Relaxed surfaces of Ga3Ta12C8InSn (P3m1)

Miller indices refer to the conventional cell with roughly a = 3.1 Å, c = 40.2 Å. A slab's termination, or an adsorbate's site, needn't be the most stable one. Unless it was free, the lattice is the bulk crystal's, which may come from another functional.

A (0001) slab (8 C, 3 Ga, 1 In, 1 Sn and 12 Ta atoms), relaxed in r2SCAN with the first 19 atoms held:
25
Lattice="3.1096 0 0 -1.5548 2.693 0 0 0 53.1543" pbc="T T F"
Ta 1.555 0.898 12.404
C 0 1.795 13.707
Ta 0 0 14.955
Ga 1.555 0.898 17.124
Ta 0 0 19.291
C 0 1.795 20.545
Ta 1.555 0.898 21.849
C 0 0 23.154
Ta 0 1.795 24.407
Ga 1.555 0.898 26.574
Ta 0 1.795 28.739
C 0 0 29.994
Ta 1.555 0.898 31.3
C 0 1.795 32.603
Ta 0 0 33.856
Ga 1.555 0.898 36.025
Ta 0 0 38.186
C 0 1.795 39.445
Ta 1.555 0.898 40.757
Sn 1.555 0.898 7.333
Ta 0 1.795 9.863
C 0 0 11.091
C 0 0 42.068
Ta 0 1.795 43.302
In 1.555 0.898 45.807

A (10-10) slab (32 C, 12 Ga, 4 In, 4 Sn and 48 Ta atoms), relaxed in r2SCAN with the first 50 atoms held:
100
Lattice="3.1096 0 0 0 41.1938 0 0 0 28.3648" pbc="T T F"
Ta 1.555 2.165 11.938
C 1.555 6.029 11.938
C 1.555 12.871 11.938
Ta 1.555 16.728 11.938
Ta 1.555 24.466 11.938
C 1.555 28.326 11.938
C 1.555 35.165 11.938
Ta 1.555 39.027 11.938
Ga 0 0 12.836
Ta 0 4.725 12.836
Ga 0 9.451 12.836
Ta 0 14.183 12.836
In 0 19.13 12.836
Sn 0 22.07 12.836
Ta 0 27.023 12.836
Ga 0 31.744 12.836
Ta 0 36.469 12.836
C 1.555 3.42 13.734
Ta 1.555 7.282 13.734
Ta 1.555 11.612 13.734
C 1.555 15.483 13.734
C 1.555 25.72 13.734
Ta 1.555 29.575 13.734
Ta 1.555 33.911 13.734
C 1.555 37.773 13.734
Ta 0 2.165 14.631
C 0 6.029 14.631
C 0 12.871 14.631
Ta 0 16.728 14.631
Ta 0 24.466 14.631
C 0 28.326 14.631
C 0 35.165 14.631
Ta 0 39.027 14.631
Ga 1.555 0 15.529
Ta 1.555 4.725 15.529
Ga 1.555 9.451 15.529
Ta 1.555 14.183 15.529
In 1.555 19.13 15.529
Sn 1.555 22.07 15.529
Ta 1.555 27.023 15.529
Ga 1.555 31.744 15.529
Ta 1.555 36.469 15.529
C 0 3.42 16.427
Ta 0 7.282 16.427
Ta 0 11.612 16.427
C 0 15.483 16.427
C 0 25.72 16.427
Ta 0 29.575 16.427
Ta 0 33.911 16.427
C 0 37.773 16.427
Ga 0 9.455 7.684
Ga 0 31.745 7.673
Ta 1.555 7.284 8.593
Ta 1.555 11.625 8.593
Ta 1.555 29.584 8.596
Ta 1.555 33.908 8.592
C 0 5.947 9.164
C 0 12.963 9.167
C 0 28.246 9.167
C 0 35.245 9.164
Ta 1.555 4.769 10.242
Ta 1.555 14.135 10.244
Ta 1.555 27.066 10.242
Ta 1.555 36.423 10.242
Ga 1.555 9.454 10.252
Ga 1.555 31.746 10.253
C 0 3.302 10.976
C 0 15.622 10.977
C 0 25.604 10.973
C 0 37.89 10.975
Ta 0 7.272 11.072
Ta 0 11.633 11.07
Ta 0 29.567 11.075
Ta 0 33.923 11.073
Ta 1.555 2.177 17.292
Ta 1.555 16.742 17.331
Ta 1.555 24.447 17.324
Ta 1.555 39.015 17.293
C 1.555 6.145 17.39
C 1.555 12.762 17.39
C 1.555 28.422 17.396
C 1.555 35.047 17.39
Ga 0 0 18.114
Ta 0 4.679 18.123
Ta 0 14.226 18.125
Ta 0 26.963 18.131
Ta 0 36.515 18.123
In 0 19.176 18.269
Sn 0 22.054 18.407
C 1.555 3.5 19.201
C 1.555 15.407 19.224
C 1.555 25.782 19.223
C 1.555 37.693 19.201
Ta 0 2.163 19.774
Ta 0 16.703 19.838
Ta 0 39.03 19.774
Ta 0 24.483 19.859
Ga 1.555 0 20.693
In 1.555 19.048 21.069
Sn 1.555 22.262 21.266

A (10-11) slab (32 C, 12 Ga, 4 In, 4 Sn and 48 Ta atoms), relaxed in r2SCAN with the first 54 atoms held:
100
Lattice="3.1096 0 0 1.5548 41.2818 0 0 0 29.1481" pbc="T T F"
Ta 3.11 13.685 11.679
C 1.555 27.856 11.706
C 1.555 2.886 11.873
In 3.11 18.621 12.002
Ta 1.555 6.739 12.124
Sn 3.11 21.554 12.193
C 1.555 34.68 12.152
Ta 1.555 11.06 12.407
Ta 1.555 38.534 12.404
Ta 3.11 26.497 12.517
Ta 3.11 1.574 12.686
C 1.555 14.923 12.659
Ga 3.11 31.207 12.824
C 3.11 5.43 12.938
Ta 3.11 35.923 13.133
C 1.555 25.138 13.327
C 3.11 12.258 13.385
Ga 3.11 40.637 13.441
Ta 3.11 16.106 13.636
Ta 1.555 28.985 13.579
Ta 1.555 4.071 13.749
Ta 1.555 33.312 13.862
Ga 1.555 8.787 14.057
Ta 3.11 23.828 14.141
C 1.555 37.166 14.114
Ta 1.555 13.509 14.366
C 3.11 27.68 14.393
C 3.11 2.71 14.56
In 1.555 18.445 14.689
Ta 3.11 6.564 14.812
C 3.11 34.504 14.839
Sn 1.555 21.379 14.881
Ta 3.11 10.884 15.094
Ta 3.11 38.359 15.091
Ta 1.555 26.322 15.204
C 3.11 14.747 15.347
Ta 1.555 1.399 15.374
Ga 1.555 31.032 15.512
C 1.555 5.255 15.626
Ta 1.555 35.747 15.82
C 3.11 24.963 16.015
C 1.555 12.083 16.072
Ga 1.555 40.461 16.128
Ta 1.555 15.931 16.324
Ta 3.11 28.809 16.266
Ta 3.11 3.896 16.436
Ta 3.11 33.136 16.549
Ga 3.11 8.611 16.745
Ta 1.555 23.652 16.828
C 3.11 36.99 16.801
Ta 3.11 13.333 17.053
C 1.555 27.505 17.08
C 1.555 2.534 17.247
In 3.11 18.27 17.376
Ga 3.11 31.562 7.663
Ta 1.555 29.352 8.448
Ta 1.555 33.649 8.729
Ga 1.555 9.138 8.87
C 3.11 27.981 8.927
C 3.11 34.945 9.39
Ta 3.11 6.925 9.651
Ta 3.11 11.233 9.929
Ta 1.555 26.739 9.922
C 1.555 5.554 10.139
Ga 1.555 31.387 10.249
Ta 1.555 36.049 10.541
C 1.555 12.545 10.565
C 3.11 25.235 10.562
Ta 3.11 29.16 10.924
Ta 3.11 4.326 11.158
Ta 3.11 33.501 11.208
C 3.11 37.465 11.369
Ga 3.11 8.962 11.453
Ta 1.555 24.078 11.472
Ta 1.555 6.295 17.485
C 1.555 34.205 17.584
Ta 1.555 38.168 17.746
Ta 1.555 10.808 17.768
Sn 3.11 21.165 17.772
Ta 3.11 26.072 17.794
Ta 3.11 1.227 18.029
C 1.555 14.604 18.033
C 3.11 5.148 18.396
Ta 3.11 35.621 18.411
Ga 3.11 40.283 18.705
C 3.11 11.819 18.815
C 1.555 24.847 18.815
Ta 1.555 3.643 19.034
Ta 3.11 15.794 19.053
Ta 3.11 23.518 19.366
Ta 1.555 13.224 19.626
C 1.555 36.724 19.563
C 3.11 2.403 20.031
Ta 3.11 38.019 20.225
Ta 1.555 1.034 20.509
In 1.555 18.25 20.49
Sn 1.555 21.314 20.687
C 3.11 14.29 20.804
Ga 1.555 40.105 21.293
Ta 1.555 15.53 21.454

A (01-11) slab (32 C, 12 Ga, 4 In, 4 Sn and 48 Ta atoms), relaxed in r2SCAN with the first 54 atoms held:
100
Lattice="3.1096 0 0 -1.5548 41.2818 0 0 0 29.1482" pbc="T T F"
C 1.555 13.254 11.706
Ta 0 27.434 11.678
C 1.555 38.22 11.873
Sn 0 22.491 12.001
Ta 1.555 34.366 12.125
C 1.555 6.426 12.152
In 0 19.558 12.193
Ta 1.555 2.57 12.404
Ta 1.555 30.039 12.407
Ta 0 14.622 12.516
C 1.555 26.192 12.659
Ta 0 39.53 12.687
Ga 0 9.899 12.824
C 0 35.676 12.939
Ta 0 5.184 13.133
C 1.555 15.977 13.327
Ga 0 0.468 13.441
C 0 28.852 13.385
Ta 1.555 12.114 13.579
Ta 0 24.999 13.636
Ta 1.555 37.035 13.749
Ta 1.555 7.793 13.862
C 1.555 3.94 14.114
Ta 0 17.277 14.141
Ga 1.555 32.32 14.057
C 0 13.429 14.393
Ta 1.555 27.61 14.365
C 0 38.396 14.56
Sn 1.555 22.667 14.689
C 0 6.601 14.839
Ta 0 34.542 14.812
In 1.555 19.734 14.88
Ta 0 2.746 15.091
Ta 0 30.215 15.095
Ta 1.555 14.797 15.203
C 0 26.368 15.346
Ta 1.555 39.705 15.374
Ga 1.555 10.075 15.512
C 1.555 35.851 15.626
Ta 1.555 5.36 15.82
C 0 16.152 16.014
Ga 1.555 0.644 16.128
C 1.555 29.027 16.072
Ta 0 12.29 16.266
Ta 1.555 25.175 16.324
Ta 0 37.211 16.436
Ta 0 7.969 16.549
Ga 0 32.496 16.745
C 0 4.115 16.801
Ta 1.555 17.453 16.829
C 1.555 13.605 17.08
Ta 0 27.786 17.053
C 1.555 38.571 17.247
Sn 0 22.843 17.376
Ga 0 9.539 7.668
Ta 1.555 11.752 8.443
Ta 1.555 7.45 8.73
C 0 13.119 8.92
Ga 1.555 31.972 8.854
C 0 6.156 9.392
Ta 0 34.178 9.65
Ta 1.555 14.353 9.913
Ta 0 29.881 9.922
C 1.555 35.548 10.14
Ga 1.555 9.72 10.248
Ta 1.555 5.055 10.543
C 0 15.875 10.539
C 1.555 28.572 10.559
Ta 0 11.945 10.925
Ta 0 7.605 11.207
Ta 0 36.778 11.158
C 0 3.639 11.37
Ta 1.555 16.993 11.439
Ga 0 32.143 11.45
Ta 1.555 34.81 17.483
C 1.555 6.9 17.584
In 0 19.948 17.647
Ta 1.555 2.935 17.745
Ta 0 15.038 17.791
Ta 1.555 30.31 17.767
C 1.555 26.522 18.035
Ta 0 39.88 18.028
Ta 0 5.484 18.411
C 0 35.958 18.396
Ga 0 0.822 18.705
C 1.555 16.264 18.816
C 0 29.292 18.817
Ta 0 25.301 19.025
Ta 1.555 37.462 19.034
Ta 0 17.584 19.35
C 1.555 4.381 19.563
Ta 1.555 27.897 19.626
C 0 38.702 20.031
Ta 0 3.086 20.224
In 1.555 19.891 20.479
Ta 1.555 40.071 20.508
Sn 1.555 22.956 20.63
C 0 26.822 20.795
Ga 1.555 1 21.293
Ta 1.555 25.596 21.477
